Relaxed structures from a DFT study of an adatom of Ti on free-standing monolayer MoS2 (2H) under 4% biaxial tension

They can include metastable forms and reference structures, such as a clean host or a free molecule. Learned potentials proposed many of the starting structures, and made any amorphous part.

A slab (Mo36S72Ti, charge +1, net moment 1 μB), relaxed in HSE06:
109
Lattice="19.6581 0 0 -9.829 17.0244 0 0 0 19" pbc="T T F"
S -3.28 7.571 7.249
S 3.279 7.571 7.249
S -4.912 10.398 7.249
S -1.639 10.403 7.247
S 1.638 10.403 7.247
S 4.911 10.398 7.249
S -0.001 13.241 7.247
S -1.632 16.078 7.249
S 1.632 16.078 7.249
S -0.001 1.919 7.291
S 3.296 1.902 7.265
S 6.562 1.896 7.258
S 9.829 1.896 7.251
S 13.095 1.896 7.259
S 16.361 1.903 7.266
S -1.652 4.737 7.262
S 1.651 4.737 7.262
S 4.923 4.735 7.258
S 8.194 4.73 7.251
S 11.463 4.73 7.251
S 14.734 4.735 7.259
S -0.001 7.566 7.253
S 6.556 7.563 7.251
S 9.828 7.562 7.251
S 13.101 7.564 7.251
S 8.189 10.392 7.259
S 11.468 10.392 7.259
S -6.553 13.225 7.262
S -3.277 13.241 7.253
S 3.275 13.241 7.253
S 6.551 13.225 7.262
S 9.828 13.217 7.266
S -8.168 16.064 7.291
S -4.901 16.085 7.262
S 4.9 16.085 7.262
S 8.166 16.064 7.291
Mo -0.001 -0.001 8.764
Mo 3.32 0.025 8.783
Mo 6.571 -0.001 8.766
Mo 9.829 0.001 8.76
Mo 13.086 -0.001 8.766
Mo 16.337 0.025 8.783
Mo 4.931 2.847 8.775
Mo 8.197 2.842 8.763
Mo 11.46 2.842 8.764
Mo 14.726 2.847 8.775
Mo 1.682 2.862 8.783
Mo 17.975 2.862 8.783
Mo -3.286 5.691 8.766
Mo -0.001 5.679 8.766
Mo 3.285 5.691 8.766
Mo 6.56 5.677 8.763
Mo 9.829 5.674 8.762
Mo 13.097 5.677 8.764
Mo -1.641 8.516 8.759
Mo 1.64 8.515 8.759
Mo 4.915 8.511 8.76
Mo 8.192 8.503 8.764
Mo 11.465 8.503 8.764
Mo 14.742 8.511 8.76
Mo -6.543 11.333 8.766
Mo -3.275 11.345 8.759
Mo -0.001 11.349 8.756
Mo 3.273 11.345 8.759
Mo 6.542 11.333 8.766
Mo 9.828 11.329 8.775
Mo 8.19 14.135 8.783
Mo 11.466 14.136 8.783
Mo -4.911 14.184 8.767
Mo -1.634 14.186 8.759
Mo 1.633 14.186 8.759
Mo 4.909 14.184 8.767
S -0.001 1.925 10.262
S 3.311 1.911 10.29
S 6.574 1.894 10.275
S 9.829 1.893 10.272
S 13.083 1.894 10.276
S 16.346 1.912 10.29
S 4.927 4.746 10.275
S 8.195 4.731 10.274
S 11.462 4.731 10.274
S 14.73 4.746 10.276
S -1.655 4.758 10.277
S 1.654 4.758 10.276
S -3.279 7.578 10.272
S -0.001 7.575 10.268
S 3.278 7.578 10.272
S 6.554 7.564 10.272
S 9.828 7.56 10.274
S 13.103 7.565 10.272
S -4.906 10.395 10.272
S -1.637 10.404 10.268
S 1.636 10.404 10.268
S 4.905 10.395 10.273
S 8.182 10.383 10.276
S 11.475 10.383 10.276
S -6.536 13.212 10.277
S -3.269 13.236 10.268
S -0.001 13.238 10.268
S 3.268 13.236 10.268
S 6.534 13.211 10.277
S 9.828 13.2 10.29
S -8.162 16.061 10.262
S -4.881 16.077 10.277
S -1.627 16.074 10.272
S 1.626 16.074 10.272
S 4.88 16.077 10.277
S 8.161 16.061 10.261
Ti -0.002 0 11.753

A slab (Mo36S72Ti), relaxed in HSE06:
109
Lattice="19.6581 0 0 -9.829 17.0244 0 0 0 19" pbc="T T F"
S 0.017 1.967 7.339
S 16.365 1.967 7.339
S 3.279 1.904 7.364
S 6.555 1.894 7.359
S 9.826 1.894 7.359
S 13.103 1.904 7.364
S 1.654 4.74 7.37
S 4.919 4.739 7.365
S 8.191 4.737 7.364
S 11.462 4.739 7.365
S 14.727 4.74 7.37
S -1.638 4.751 7.362
S -3.28 7.572 7.367
S 0.003 7.572 7.367
S 3.281 7.574 7.371
S 6.556 7.576 7.377
S 9.826 7.576 7.377
S 13.101 7.574 7.371
S -4.915 10.403 7.374
S -1.638 10.401 7.367
S 1.639 10.403 7.374
S 4.92 10.413 7.394
S 8.191 10.42 7.408
S 11.462 10.413 7.394
S -6.555 13.231 7.392
S -3.274 13.233 7.366
S -0.002 13.233 7.366
S 3.279 13.23 7.392
S -8.148 16.011 7.353
S 4.872 16.011 7.353
S -4.898 16.067 7.358
S -1.638 16.073 7.357
S 1.622 16.067 7.357
S 6.615 13.284 7.516
S 9.767 13.284 7.516
S 8.191 16.026 7.544
Mo 0.083 0.092 8.801
Mo 16.298 0.092 8.801
Mo 6.559 -0.002 8.868
Mo 9.823 -0.002 8.868
Mo 4.922 2.843 8.871
Mo 8.191 2.84 8.868
Mo 11.46 2.843 8.871
Mo -1.638 2.869 8.868
Mo 1.657 2.86 8.888
Mo 14.725 2.86 8.888
Mo -3.282 5.683 8.876
Mo 0.005 5.683 8.876
Mo 3.284 5.685 8.88
Mo 6.555 5.678 8.878
Mo 9.827 5.678 8.878
Mo 13.098 5.685 8.88
Mo -4.914 8.513 8.882
Mo -1.638 8.512 8.878
Mo 1.637 8.513 8.882
Mo 4.912 8.51 8.889
Mo 8.191 8.511 8.897
Mo 11.47 8.51 8.889
Mo -6.54 11.342 8.897
Mo -3.272 11.345 8.88
Mo -0.004 11.345 8.88
Mo 3.263 11.342 8.897
Mo 6.542 11.33 8.932
Mo 9.84 11.33 8.932
Mo -8.159 14.17 8.934
Mo -4.901 14.181 8.882
Mo -1.638 14.183 8.873
Mo 1.624 14.181 8.882
Mo 4.882 14.17 8.934
Mo -6.531 17.023 8.859
Mo 3.254 17.023 8.859
Mo 8.191 14.188 9.167
S -0.009 1.908 10.419
S 3.299 1.888 10.375
S 6.558 1.892 10.377
S 9.823 1.892 10.377
S 13.083 1.888 10.375
S 16.39 1.908 10.419
S -1.638 4.745 10.382
S 1.651 4.749 10.39
S 4.921 4.73 10.387
S 8.191 4.726 10.384
S 11.46 4.73 10.387
S 14.731 4.749 10.39
S -3.276 7.568 10.389
S -0.001 7.568 10.389
S 3.275 7.568 10.394
S 6.551 7.558 10.397
S 9.831 7.558 10.397
S 13.107 7.568 10.394
S -4.9 10.397 10.398
S -1.638 10.4 10.39
S 1.624 10.397 10.398
S 4.889 10.379 10.416
S 8.191 10.377 10.433
S 11.493 10.379 10.416
S -6.507 13.229 10.417
S -3.265 13.238 10.389
S -0.011 13.238 10.389
S 3.231 13.229 10.417
S -8.182 16.11 10.37
S -4.903 16.082 10.381
S -1.638 16.078 10.379
S 1.627 16.082 10.381
S 4.906 16.11 10.37
S 6.441 13.158 10.477
S 9.94 13.158 10.477
Ti 18.02 0.056 10.799
S 8.191 15.13 11.661

A slab (Mo36S72Ti, net moment 4 μB), relaxed in HSE06:
109
Lattice="19.6581 0 0 -9.829 17.0244 0 0 0 19" pbc="T T F"
S -0.001 1.914 7.312
S 3.301 1.905 7.283
S 6.563 1.897 7.275
S 9.829 1.894 7.268
S 13.094 1.897 7.275
S 16.357 1.905 7.283
S -1.65 4.743 7.279
S 1.649 4.743 7.279
S 4.924 4.735 7.275
S 8.195 4.731 7.269
S 11.463 4.731 7.269
S 14.733 4.736 7.275
S -3.28 7.573 7.267
S 0 7.571 7.269
S 3.28 7.573 7.267
S 6.555 7.565 7.268
S 9.829 7.561 7.269
S 13.103 7.565 7.268
S -4.911 10.397 7.267
S -1.637 10.404 7.264
S 1.636 10.404 7.263
S 4.91 10.397 7.266
S 8.19 10.391 7.275
S 11.468 10.391 7.275
S -6.546 13.224 7.279
S -3.273 13.239 7.269
S 0 13.239 7.264
S 3.272 13.238 7.269
S 6.545 13.223 7.279
S 9.829 13.212 7.283
S -8.172 16.067 7.312
S -4.896 16.081 7.279
S -1.631 16.078 7.267
S 1.63 16.078 7.267
S 4.895 16.081 7.279
S 8.171 16.067 7.312
Mo 0 0 8.794
Mo 3.326 0.025 8.795
Mo 6.573 0 8.781
Mo 9.829 0 8.775
Mo 13.084 0 8.78
Mo 16.331 0.025 8.795
Mo 4.935 2.849 8.789
Mo 8.198 2.842 8.778
Mo 11.459 2.842 8.778
Mo 14.722 2.849 8.789
Mo 1.685 2.868 8.794
Mo 17.972 2.868 8.795
Mo -3.287 5.692 8.78
Mo 0 5.689 8.781
Mo 3.287 5.692 8.78
Mo 6.56 5.679 8.778
Mo 9.829 5.674 8.777
Mo 13.097 5.679 8.778
Mo -4.915 8.512 8.775
Mo -1.639 8.518 8.774
Mo 1.639 8.518 8.774
Mo 4.915 8.511 8.775
Mo 8.191 8.503 8.778
Mo 11.467 8.503 8.778
Mo -6.543 11.331 8.781
Mo -3.271 11.346 8.774
Mo 0 11.349 8.771
Mo 3.271 11.345 8.774
Mo 6.543 11.331 8.78
Mo 9.829 11.325 8.789
Mo 8.187 14.13 8.794
Mo 11.47 14.13 8.795
Mo -4.902 14.179 8.782
Mo -1.633 14.184 8.774
Mo 1.632 14.184 8.774
Mo 4.901 14.179 8.781
S 0 1.934 10.273
S 3.314 1.913 10.298
S 6.574 1.895 10.288
S 9.829 1.891 10.285
S 13.084 1.895 10.288
S 16.343 1.913 10.298
S 4.928 4.745 10.288
S 8.196 4.732 10.286
S 11.461 4.732 10.286
S 14.729 4.745 10.288
S -1.653 4.763 10.288
S 1.652 4.763 10.287
S -3.279 7.579 10.284
S 0 7.579 10.282
S 3.279 7.579 10.284
S 6.553 7.566 10.285
S 9.829 7.56 10.286
S 13.105 7.566 10.285
S -4.905 10.395 10.285
S -1.635 10.405 10.281
S 1.634 10.405 10.281
S 4.904 10.394 10.284
S 8.183 10.383 10.288
S 11.474 10.383 10.288
S -6.531 13.211 10.288
S -3.265 13.234 10.283
S 0 13.237 10.281
S 3.265 13.234 10.282
S 6.53 13.211 10.287
S 9.828 13.197 10.298
S -8.154 16.057 10.273
S -4.878 16.073 10.288
S -1.626 16.074 10.285
S 1.625 16.074 10.284
S 4.877 16.073 10.288
S 8.153 16.056 10.273
Ti 0 -0.001 11.737

A slab (Mo36S72Ti, net moment 2 μB), relaxed in HSE06:
109
Lattice="19.6581 0 0 -9.829 17.0244 0 0 0 19" pbc="T T F"
S 3.288 1.887 7.449
S 6.558 1.889 7.424
S 9.826 1.889 7.424
S 13.096 1.887 7.45
S 1.642 4.741 7.449
S 4.918 4.733 7.422
S 8.192 4.729 7.413
S 11.466 4.733 7.422
S 14.742 4.741 7.45
S -3.273 7.562 7.444
S -0.002 7.562 7.444
S 3.276 7.571 7.423
S 6.554 7.567 7.413
S 9.829 7.567 7.413
S 13.107 7.571 7.423
S -4.911 10.405 7.429
S -1.637 10.401 7.433
S 1.636 10.405 7.429
S 4.908 10.403 7.423
S 8.192 10.399 7.422
S 11.475 10.403 7.422
S -6.554 13.244 7.445
S -3.275 13.242 7.434
S 0.001 13.242 7.434
S 3.279 13.244 7.446
S 6.543 13.235 7.448
S 9.841 13.234 7.448
S -4.918 16.081 7.445
S -1.637 16.075 7.43
S 1.644 16.081 7.445
S -1.637 4.708 7.501
S -8.206 16.091 7.506
S 4.932 16.091 7.506
S -0.008 1.888 7.551
S 16.392 1.888 7.551
S 8.192 16.089 7.553
Mo 6.56 0 8.94
Mo 9.824 0 8.94
Mo 4.934 2.844 8.938
Mo 8.192 2.841 8.927
Mo 11.45 2.844 8.939
Mo 3.291 5.691 8.938
Mo 6.559 5.678 8.923
Mo 9.825 5.678 8.923
Mo 13.092 5.691 8.938
Mo -4.916 8.516 8.939
Mo -1.637 8.518 8.948
Mo 1.642 8.516 8.939
Mo 4.917 8.512 8.926
Mo 8.192 8.506 8.923
Mo 11.466 8.512 8.926
Mo -6.547 11.343 8.939
Mo -3.274 11.349 8.94
Mo 0 11.349 8.94
Mo 3.273 11.343 8.94
Mo 6.546 11.33 8.937
Mo 9.837 11.33 8.937
Mo -4.907 14.185 8.948
Mo -1.637 14.186 8.94
Mo 1.633 14.185 8.948
Mo 3.298 0.002 8.974
Mo 13.086 0.002 8.974
Mo 1.693 2.869 8.969
Mo 14.691 2.869 8.969
Mo -3.285 5.69 8.972
Mo 0.01 5.69 8.972
Mo 8.192 14.121 8.964
Mo -8.18 14.171 8.974
Mo 4.906 14.171 8.974
Mo -1.637 2.858 9.056
Mo -9.812 17.02 9.059
Mo 6.538 17.02 9.059
S 6.57 1.898 10.442
S 9.814 1.898 10.442
S 4.934 4.742 10.439
S 8.192 4.734 10.432
S 11.45 4.742 10.44
S 3.289 7.577 10.442
S 6.558 7.565 10.431
S 9.825 7.565 10.432
S 13.094 7.577 10.443
S -4.913 10.404 10.448
S 1.638 10.404 10.448
S 4.91 10.389 10.442
S 8.192 10.381 10.438
S 11.473 10.388 10.442
S -1.637 16.077 10.448
S 3.333 1.907 10.467
S 13.051 1.907 10.467
S -1.637 4.788 10.501
S 1.681 4.771 10.465
S 14.702 4.771 10.466
S -3.282 7.59 10.46
S 0.007 7.59 10.46
S -1.637 10.409 10.45
S -6.533 13.221 10.46
S -3.269 13.238 10.45
S -0.006 13.238 10.451
S 3.259 13.221 10.46
S 6.54 13.185 10.465
S 9.844 13.185 10.465
S -8.135 16.05 10.501
S -4.888 16.074 10.461
S 1.614 16.074 10.462
S 4.862 16.05 10.501
S 0.14 1.975 10.583
S 16.245 1.974 10.583
S 8.192 15.919 10.581
Ti 18.022 0.948 11.587

A slab (Mo36S72Ti, charge -1, net moment 1 μB), relaxed in r2SCAN+rVV10:
109
Lattice="19.7951 0 0 -9.8976 17.1431 0 0 0 19" pbc="T T F"
S 0.015 1.978 7.326
S 16.481 1.978 7.326
S -1.649 4.79 7.349
S -8.204 16.123 7.337
S 4.905 16.123 7.338
S -4.932 16.178 7.349
S -1.65 16.186 7.349
S 1.633 16.178 7.349
S 3.302 1.916 7.353
S 6.6 1.905 7.35
S 9.896 1.905 7.35
S 13.194 1.916 7.352
S 1.666 4.774 7.357
S 4.955 4.77 7.356
S 8.248 4.769 7.356
S 11.541 4.77 7.356
S 14.831 4.775 7.357
S -3.303 7.626 7.357
S 0.005 7.626 7.357
S 3.304 7.628 7.362
S 6.602 7.628 7.368
S 9.895 7.628 7.368
S 13.192 7.628 7.362
S -4.949 10.475 7.366
S -1.649 10.475 7.358
S 1.65 10.475 7.366
S 4.956 10.486 7.385
S 8.248 10.493 7.398
S 11.541 10.486 7.385
S -6.599 13.322 7.382
S -3.297 13.325 7.356
S -0.002 13.325 7.356
S 3.3 13.322 7.382
S 6.66 13.375 7.505
S 9.837 13.376 7.505
S 8.248 16.138 7.53
Mo 0.084 0.089 8.789
Mo 16.412 0.089 8.789
Mo -1.649 2.89 8.858
Mo 1.667 2.881 8.879
Mo 4.956 2.861 8.867
Mo 8.248 2.859 8.866
Mo 11.541 2.861 8.867
Mo 14.829 2.881 8.879
Mo -3.306 5.724 8.87
Mo 0.008 5.724 8.87
Mo 3.307 5.723 8.876
Mo 6.601 5.717 8.875
Mo 9.895 5.717 8.875
Mo 13.19 5.723 8.876
Mo -4.947 8.573 8.878
Mo -1.649 8.572 8.874
Mo 1.649 8.573 8.878
Mo 4.948 8.569 8.886
Mo 8.248 8.571 8.894
Mo 11.549 8.569 8.886
Mo -6.586 11.421 8.894
Mo -3.295 11.425 8.877
Mo -0.004 11.425 8.877
Mo 3.287 11.421 8.894
Mo 6.588 11.408 8.928
Mo 9.908 11.408 8.928
Mo -8.214 14.271 8.927
Mo -4.934 14.28 8.878
Mo -1.65 14.282 8.87
Mo 1.635 14.28 8.878
Mo 4.915 14.27 8.928
Mo -6.58 17.139 8.853
Mo -3.294 17.14 8.865
Mo -0.005 17.14 8.865
Mo 3.28 17.139 8.853
Mo 8.248 14.297 9.162
S -0.011 1.919 10.418
S 3.317 1.901 10.375
S 6.602 1.904 10.38
S 9.894 1.904 10.38
S 13.18 1.901 10.375
S 16.508 1.918 10.417
S -1.649 4.779 10.379
S 1.662 4.779 10.39
S 4.956 4.761 10.388
S 8.248 4.759 10.388
S 11.541 4.761 10.388
S 14.835 4.779 10.389
S -3.299 7.62 10.39
S 0.001 7.62 10.39
S 3.298 7.62 10.396
S 6.596 7.611 10.4
S 9.901 7.611 10.4
S 13.198 7.62 10.396
S -4.933 10.469 10.401
S -1.649 10.473 10.392
S 1.635 10.469 10.401
S 4.925 10.452 10.418
S 8.248 10.452 10.436
S 11.572 10.451 10.418
S -6.554 13.322 10.418
S -3.288 13.33 10.392
S -0.01 13.33 10.392
S 3.254 13.322 10.418
S -8.248 16.217 10.369
S -4.94 16.194 10.383
S -1.65 16.19 10.383
S 1.641 16.193 10.383
S 4.949 16.217 10.368
S 6.49 13.254 10.477
S 10.007 13.254 10.476
Ti 18.145 0.068 10.783
S 8.247 15.256 11.674

A slab (Mo36S72Ti, charge -1, net moment 3 μB), relaxed in r2SCAN+rVV10:
109
Lattice="19.7951 0 0 -9.8976 17.1431 0 0 0 19" pbc="T T F"
S 3.323 1.92 7.548
S 6.622 1.909 7.547
S 1.655 4.826 7.547
S 4.964 4.78 7.548
S -4.891 16.163 7.546
S 9.914 1.912 7.567
S 13.207 1.912 7.61
S -0.019 2.041 7.56
S -1.676 4.775 7.613
S 8.265 4.772 7.564
S 11.559 4.768 7.591
S 14.847 4.75 7.623
S -3.31 7.618 7.599
S -0.013 7.633 7.572
S 3.302 7.642 7.553
S 6.614 7.63 7.568
S 9.909 7.626 7.592
S 13.195 7.618 7.604
S -4.955 10.467 7.599
S -1.657 10.471 7.575
S 1.644 10.479 7.564
S 4.946 10.48 7.571
S 8.26 10.48 7.612
S 11.538 10.481 7.624
S -6.601 13.302 7.614
S -3.294 13.314 7.572
S 0 13.326 7.563
S 3.3 13.332 7.585
S -8.143 16.104 7.563
S -1.628 16.181 7.551
S 1.652 16.186 7.57
S 16.49 1.86 7.693
S 6.614 13.343 7.663
S 9.856 13.348 7.695
S 4.966 16.197 7.662
S 8.299 16.217 7.872
Mo 0.273 0.162 9.01
Mo 13.154 -0.001 9.118
Mo 1.683 2.94 9.056
Mo 4.972 2.87 9.057
Mo 8.258 2.861 9.072
Mo 11.543 2.863 9.105
Mo -3.306 5.731 9.129
Mo 0.003 5.744 9.095
Mo 3.314 5.744 9.064
Mo 6.608 5.72 9.073
Mo 9.902 5.716 9.098
Mo 13.195 5.717 9.122
Mo -4.949 8.571 9.118
Mo -1.652 8.58 9.1
Mo 1.648 8.58 9.079
Mo 4.948 8.572 9.078
Mo 8.251 8.564 9.106
Mo 11.549 8.567 9.123
Mo -6.586 11.413 9.13
Mo -3.293 11.422 9.1
Mo -0.004 11.426 9.084
Mo 3.286 11.42 9.089
Mo 6.576 11.392 9.12
Mo -4.922 14.273 9.095
Mo -1.643 14.28 9.078
Mo 1.636 14.279 9.088
Mo 4.909 14.262 9.145
Mo -6.511 17.133 9.053
Mo -3.266 17.14 9.062
Mo 0 17.141 9.077
Mo -1.669 2.904 9.156
Mo 14.83 2.86 9.16
Mo 9.892 11.411 9.162
Mo -8.217 14.24 9.157
Mo 8.198 14.227 9.269
Mo 6.525 17.127 9.266
S 3.33 1.922 10.557
S 6.61 1.909 10.577
S 9.886 1.903 10.599
S 13.158 1.905 10.642
S 0.051 2.016 10.64
S -1.643 4.817 10.642
S 1.683 4.812 10.589
S 4.959 4.769 10.577
S 8.244 4.758 10.596
S 11.536 4.763 10.624
S -3.294 7.637 10.633
S 0.008 7.639 10.609
S 3.302 7.628 10.59
S 6.591 7.609 10.6
S 9.893 7.608 10.625
S 13.196 7.618 10.637
S 4.918 10.446 10.612
S 8.229 10.441 10.644
S -4.93 10.47 10.634
S -1.642 10.48 10.613
S 1.641 10.471 10.6
S -6.545 13.309 10.643
S -3.277 13.331 10.608
S -0.009 13.328 10.6
S 3.25 13.305 10.625
S -8.116 16.175 10.644
S -4.889 16.195 10.587
S -1.64 16.188 10.589
S 1.608 16.179 10.611
S 16.472 1.936 10.704
S 14.835 4.781 10.651
S 11.559 10.455 10.652
S 6.504 13.217 10.677
S 9.913 13.294 10.707
S 4.801 16.166 10.675
S 7.694 15.872 11.115
Ti 9.612 16.967 11.454

A slab (Mo36S72Ti, charge -2), relaxed in r2SCAN+rVV10:
109
Lattice="19.7951 0 0 -9.8976 17.1431 0 0 0 19" pbc="T T F"
S 3.259 1.881 7.703
S 6.589 1.893 7.674
S 9.898 1.905 7.684
S 13.192 1.909 7.723
S -0.083 2.131 7.69
S -1.701 4.836 7.724
S 4.934 4.759 7.675
S 8.241 4.757 7.682
S 11.542 4.763 7.703
S 14.834 4.767 7.736
S 1.638 4.877 7.657
S -3.311 7.64 7.709
S 6.599 7.619 7.684
S 9.897 7.614 7.703
S 13.189 7.614 7.715
S -0.013 7.664 7.687
S 3.301 7.663 7.669
S -4.936 10.454 7.709
S -1.641 10.48 7.689
S 1.657 10.496 7.678
S 4.952 10.491 7.685
S 8.25 10.469 7.724
S 11.545 10.462 7.736
S -6.559 13.251 7.724
S -3.265 13.299 7.686
S 0.022 13.329 7.678
S 3.322 13.346 7.706
S -8.091 16.004 7.689
S -4.853 16.122 7.656
S -1.61 16.169 7.668
S 1.665 16.185 7.684
S 16.476 1.893 7.795
S 9.878 13.322 7.796
S 6.637 13.356 7.777
S 4.988 16.212 7.776
S 8.429 16.295 8.07
Mo 0.552 0.317 9.096
Mo 4.932 2.847 9.188
Mo 8.237 2.847 9.189
Mo 11.529 2.86 9.216
Mo 1.623 3.018 9.18
Mo 6.585 5.709 9.19
Mo 9.884 5.706 9.209
Mo 13.179 5.719 9.232
Mo -3.321 5.768 9.246
Mo -0.014 5.787 9.214
Mo 3.297 5.771 9.182
Mo -4.95 8.57 9.23
Mo -1.649 8.599 9.216
Mo 1.653 8.604 9.195
Mo 4.947 8.585 9.194
Mo 8.242 8.553 9.217
Mo 11.543 8.553 9.232
Mo -6.562 11.382 9.246
Mo -3.274 11.414 9.216
Mo 0.012 11.435 9.2
Mo 3.299 11.431 9.205
Mo 6.579 11.4 9.233
Mo -4.892 14.236 9.214
Mo -1.619 14.271 9.195
Mo 1.652 14.284 9.205
Mo -6.47 17.039 9.179
Mo -3.25 17.111 9.181
Mo 0.012 17.133 9.193
Mo 3.265 17.139 9.233
Mo 14.81 2.872 9.266
Mo 18.043 2.997 9.275
Mo 9.893 11.389 9.266
Mo 11.619 14.127 9.275
Mo 4.937 14.279 9.261
Mo 16.433 0.026 9.364
Mo 8.24 14.219 9.364
S 3.277 1.891 10.661
S 6.587 1.889 10.692
S 9.875 1.897 10.712
S 13.146 1.906 10.75
S 8.223 4.747 10.708
S 4.93 4.759 10.692
S 11.521 4.759 10.734
S 1.667 4.868 10.716
S 6.581 7.602 10.712
S 9.882 7.597 10.734
S 13.188 7.614 10.748
S 0.007 7.673 10.727
S 3.304 7.651 10.708
S -1.627 10.488 10.732
S 1.654 10.488 10.719
S 4.927 10.46 10.729
S -3.248 13.312 10.727
S 0.013 13.33 10.719
S 3.275 13.319 10.738
S -4.846 16.152 10.716
S -1.619 16.177 10.708
S 1.625 16.179 10.728
S 16.438 1.963 10.812
S -0.007 2.16 10.791
S 14.817 4.793 10.759
S -1.674 4.886 10.774
S -3.299 7.66 10.752
S 8.224 10.431 10.75
S 11.56 10.434 10.759
S -4.912 10.455 10.752
S -6.502 13.249 10.774
S 6.537 13.24 10.786
S 9.92 13.254 10.813
S -8.027 16.056 10.79
S 4.837 16.184 10.786
S 7.817 15.942 11.143
Ti 9.755 17.058 11.344

A slab (Mo36S72Ti, charge -2), relaxed in r2SCAN+rVV10:
109
Lattice="19.7951 0 0 -9.8976 17.1431 0 0 0 19" pbc="T T F"
S -0.002 2.19 7.696
S -1.686 4.823 7.841
S 1.682 4.823 7.84
S -1.631 16.174 7.844
S 1.628 16.174 7.844
S 3.351 1.869 7.881
S 6.615 1.909 7.862
S 9.896 1.911 7.855
S 13.176 1.909 7.862
S 16.44 1.869 7.881
S 4.967 4.767 7.873
S 8.256 4.777 7.874
S 11.536 4.777 7.874
S 14.824 4.767 7.873
S -3.316 7.632 7.868
S -0.002 7.631 7.857
S 3.313 7.632 7.868
S 6.613 7.632 7.893
S 9.896 7.635 7.905
S 13.179 7.632 7.893
S -4.953 10.462 7.89
S -1.65 10.465 7.863
S 1.647 10.465 7.863
S 4.95 10.462 7.89
S 8.273 10.496 7.945
S 11.519 10.496 7.945
S -3.288 13.307 7.869
S -0.002 13.309 7.851
S 3.285 13.307 7.869
S -8.105 16.084 7.94
S 8.103 16.085 7.941
S -4.903 16.164 7.899
S 4.9 16.164 7.899
S -6.59 13.306 7.95
S 6.586 13.306 7.95
S 9.896 13.374 8.064
Mo -0.001 0.129 8.863
Mo 1.71 2.92 9.327
Mo 18.082 2.919 9.327
Mo 4.973 2.857 9.384
Mo 8.256 2.862 9.376
Mo 11.535 2.862 9.376
Mo 14.819 2.857 9.384
Mo -0.002 5.733 9.361
Mo 3.312 5.736 9.377
Mo 6.607 5.717 9.392
Mo 9.896 5.718 9.399
Mo 13.184 5.717 9.392
Mo 16.48 5.737 9.377
Mo -1.652 8.568 9.379
Mo 1.648 8.568 9.379
Mo 4.945 8.564 9.399
Mo 8.25 8.571 9.429
Mo 11.542 8.571 9.429
Mo 14.846 8.564 9.399
Mo -6.575 11.394 9.435
Mo -3.284 11.411 9.39
Mo -0.002 11.414 9.374
Mo 3.28 11.411 9.39
Mo 6.571 11.394 9.435
Mo -4.89 14.249 9.416
Mo 4.886 14.249 9.416
Mo -1.634 14.268 9.37
Mo 1.63 14.268 9.37
Mo -3.245 17.136 9.372
Mo -0.002 17.136 9.36
Mo 3.241 17.136 9.372
Mo 9.896 11.436 9.501
Mo -6.492 17.123 9.455
Mo 6.488 17.123 9.455
Mo -8.151 14.241 9.561
Mo 8.148 14.241 9.561
S -0.002 1.833 10.655
S 3.319 1.929 10.89
S 6.623 1.904 10.89
S 9.896 1.897 10.883
S 13.168 1.904 10.89
S 16.472 1.929 10.89
S -1.659 4.781 10.869
S 1.655 4.781 10.869
S 4.955 4.763 10.895
S 8.251 4.756 10.903
S 11.54 4.756 10.903
S 14.836 4.763 10.895
S -3.297 7.619 10.903
S -0.002 7.614 10.888
S 3.293 7.619 10.903
S 6.59 7.608 10.919
S 9.896 7.602 10.933
S 13.202 7.607 10.919
S -4.913 10.443 10.924
S 4.909 10.443 10.924
S -1.636 10.462 10.897
S 1.632 10.462 10.897
S -3.246 13.306 10.911
S -0.002 13.315 10.887
S 3.242 13.307 10.911
S -4.806 16.175 10.913
S -1.614 16.178 10.883
S 1.611 16.178 10.883
S 4.803 16.175 10.913
S 8.228 10.453 10.969
S 11.563 10.453 10.969
S -6.481 13.235 10.97
S 6.478 13.236 10.97
S 9.896 13.342 11.044
Ti 9.897 16.619 11.085
S -7.721 15.955 11.304
S 7.719 15.956 11.304
